Relaxed surfaces of WTa7Si16 (P222)

Miller indices refer to the conventional cell with roughly a = 8.2 Å, b = 4.8 Å, c = 8.7 Å. A slab's termination, or an adsorbate's site, needn't be the most stable one. Unless it was free, the lattice is the bulk crystal's, which may come from another functional.

A (311) slab with N added as an adsorbate (NSi64Ta28W4), relaxed in RPBE with the first 48 atoms held:
97
Lattice="9.9169 0 0 2.9692 15.2368 0 0 0 22.8282" pbc="T T F"
Si 3.698 2.508 6.34
Si 2.415 5.157 6.285
Si 7.469 5.172 6.287
Si 5.191 10.111 6.349
Si 3.961 12.792 6.279
Si 8.921 12.774 6.276
Si 8.663 2.541 6.379
Si 10.146 10.113 6.358
Ta 4.853 0.077 6.584
Ta 9.808 0.097 6.579
Ta 6.334 7.679 6.582
Ta 11.285 7.69 6.592
Si 6.153 2.318 6.732
Si 2.684 9.915 6.742
Si 1.188 2.331 6.759
Si 3.845 7.155 6.774
Si 7.64 9.908 6.77
Si 5.33 14.794 6.808
Si 10.293 14.787 6.804
Si 8.808 7.164 6.867
Ta 4.962 4.746 7.044
Ta 6.452 12.358 7.048
Ta 11.412 12.356 7.047
W 9.903 4.754 7.111
Si 3.639 1.168 8.564
Si 8.594 1.174 8.568
Si 5.142 8.779 8.574
Si 10.06 8.786 8.579
Ta 2.481 3.623 8.677
Ta 7.435 3.64 8.688
Ta 3.971 11.24 8.684
Ta 8.915 11.252 8.693
Si 1.314 6.078 8.783
Si 6.287 6.11 8.805
Si 2.808 13.703 8.803
Si 7.762 13.708 8.806
Si 3.8 5.849 9.154
Si 8.759 5.839 9.168
Si 5.285 13.464 9.159
Si 10.244 13.46 9.165
Ta 1.158 0.687 9.277
Ta 6.116 0.687 9.277
Ta 2.643 8.305 9.277
W 7.601 8.305 9.277
Si 4.958 3.15 9.389
Si 9.917 3.146 9.394
Si 6.443 10.771 9.385
Si 11.401 10.761 9.399
Si 1.321 4.627 10.999
Si 6.271 4.623 11.015
Si 2.857 12.235 10.996
Si 7.778 12.249 10.983
Ta 5.136 7.109 11.08
Ta 10.089 7.095 11.082
Si 8.921 9.574 11.134
Ta 6.662 14.72 11.109
Ta 11.614 14.703 11.107
Si 2.481 1.946 11.19
Si 7.434 1.929 11.203
Si 3.966 9.591 11.169
Si 6.446 9.304 11.512
Si 11.393 9.302 11.521
Si 4.955 1.719 11.563
Si 9.919 1.691 11.562
W 5.338 11.761 11.649
Ta 3.797 4.189 11.679
Ta 8.753 4.176 11.671
Ta 10.277 11.785 11.657
Si 2.658 6.632 11.783
Si 7.617 6.61 11.79
Si 4.188 14.226 11.754
Si 9.139 14.225 11.763
Ta 1.331 3.049 13.318
Ta 6.303 3.051 13.336
Si 8.949 8.182 13.275
Ta 2.75 10.658 13.297
Si 3.925 8.243 13.354
Ta 7.732 10.576 13.368
Si 7.415 0.609 13.527
W 9.877 0.052 13.649
Si 2.413 0.605 13.555
Si 5.115 5.497 13.63
Si 10.053 5.458 13.649
Si 6.53 13.098 13.613
Si 11.538 13.105 13.623
Ta 4.904 0.07 13.736
Ta 11.37 7.722 13.803
Ta 6.431 7.834 13.869
Si 2.598 5.292 14.004
Si 7.559 5.309 14.049
Si 9.025 12.886 13.989
Si 3.819 2.605 14.089
Si 8.811 2.573 14.075
Si 10.239 10.25 14.089
Si 5.105 10.504 14.083
Si 4.065 12.96 14.067
N 6.476 9.691 14.807

A (311) slab with N added as an adsorbate (NSi64Ta28W4), relaxed in RPBE with the first 48 atoms held:
97
Lattice="9.9169 0 0 2.9692 15.2368 0 0 0 22.8282" pbc="T T F"
Si 3.792 2.607 6.274
Si 8.785 2.561 6.289
Si 10.231 10.236 6.275
Si 5.276 10.301 6.309
Si 4.058 12.929 6.337
Si 2.579 5.282 6.352
Si 7.535 5.282 6.353
Si 9.018 12.901 6.363
Ta 4.882 0.078 6.591
Ta 6.381 7.714 6.603
Ta 11.348 7.72 6.589
W 9.853 0.067 6.706
Si 5.085 5.473 6.742
Si 10.041 5.484 6.745
Si 6.531 13.055 6.717
Si 2.394 0.594 6.798
Si 7.393 0.596 6.824
Si 3.915 8.242 6.8
Si 8.876 8.226 6.834
Si 11.535 13.115 6.755
Ta 1.311 3.044 7.045
Ta 6.278 3.029 7.033
Ta 2.787 10.668 7.04
Ta 7.75 10.649 7.053
Si 2.643 6.616 8.575
Si 7.601 6.612 8.569
Si 4.127 14.236 8.579
Si 9.086 14.227 8.564
Ta 3.8 4.152 8.687
Ta 8.759 4.152 8.687
W 5.285 11.771 8.687
Ta 10.244 11.771 8.687
Si 4.958 1.689 8.799
Si 9.917 1.693 8.805
Si 6.443 9.305 8.796
Si 11.401 9.315 8.81
Si 2.477 1.937 9.158
Si 7.44 1.933 9.161
Si 8.915 9.544 9.18
Si 3.971 9.576 9.158
Ta 5.12 7.106 9.276
Ta 10.082 7.089 9.287
Ta 6.599 14.718 9.271
Ta 11.572 14.705 9.279
Si 1.323 4.634 9.399
Si 6.278 4.64 9.396
Si 2.826 12.245 9.39
Si 7.744 12.252 9.385
Si 4.94 3.157 10.999
Si 9.895 3.175 11.027
Si 6.439 10.77 10.993
Si 11.397 10.77 11.006
Ta 1.112 0.688 11.117
Ta 6.07 0.678 11.111
Si 8.758 5.819 11.134
Ta 2.625 8.305 11.081
W 7.584 8.318 11.059
Si 3.805 5.822 11.165
Si 10.25 13.45 11.197
Si 5.287 13.47 11.206
Si 1.331 6.089 11.517
Si 6.302 6.129 11.546
Ta 2.464 3.606 11.635
Si 2.807 13.693 11.56
Si 7.773 13.684 11.551
Ta 7.401 3.626 11.687
Ta 3.968 11.218 11.672
Ta 8.909 11.212 11.677
Si 3.592 1.164 11.762
Si 8.543 1.175 11.798
Si 5.124 8.776 11.789
Si 10.036 8.765 11.784
W 9.941 4.779 13.222
Si 3.762 7.205 13.296
Si 8.779 7.175 13.322
Ta 6.43 12.332 13.311
Ta 11.392 12.339 13.319
Ta 4.98 4.822 13.388
Si 5.314 14.773 13.534
Si 1.188 2.35 13.611
Si 6.137 2.281 13.62
Si 2.665 9.918 13.626
Si 7.598 9.862 13.58
Si 10.281 14.772 13.565
Ta 4.833 0.08 13.751
Ta 9.796 0.104 13.778
Ta 11.24 7.664 13.799
Ta 6.285 7.556 13.888
Si 3.683 2.536 13.995
Si 8.658 2.516 14.048
Si 5.165 10.089 14.042
Si 10.123 10.092 14.006
Si 7.648 4.985 14.089
Si 2.41 5.126 14.065
Si 3.937 12.781 14.081
Si 8.895 12.771 14.085
N 6.254 5.716 14.851
